Relaxed structures from a DFT study of a free-standing 0.42 nm diameter [111] nanowire of NiAl (Pm-3m); 6 atoms per repeat

They can include metastable forms, forms that only their symmetry keeps from distorting, and reference structures, such as a clean host or a free molecule. Many lattices were held, and may come from another functional.

A wire (3 Al and 3 Ni atoms), relaxed in PBEsol:
6
Lattice="4.9564 0 0 0 13.7 0 0 -6.85 11.8645" pbc="T F F"
Al 2.478 3.425 4.493
Ni 0 3.425 4.874
Ni 1.652 2.509 6.461
Ni 3.304 4.342 6.462
Al 4.131 2.179 6.652
Al 0.826 4.671 6.652

A wire (3 Al and 3 Ni atoms), relaxed in r2SCAN:
6
Lattice="4.9564 0 0 0 13.7 0 0 -6.85 11.8645" pbc="T F F"
Al 2.478 3.425 4.532
Ni 0 3.425 4.844
Ni 1.655 2.484 6.477
Ni 3.301 4.366 6.476
Al 4.134 2.214 6.632
Al 0.823 4.635 6.632
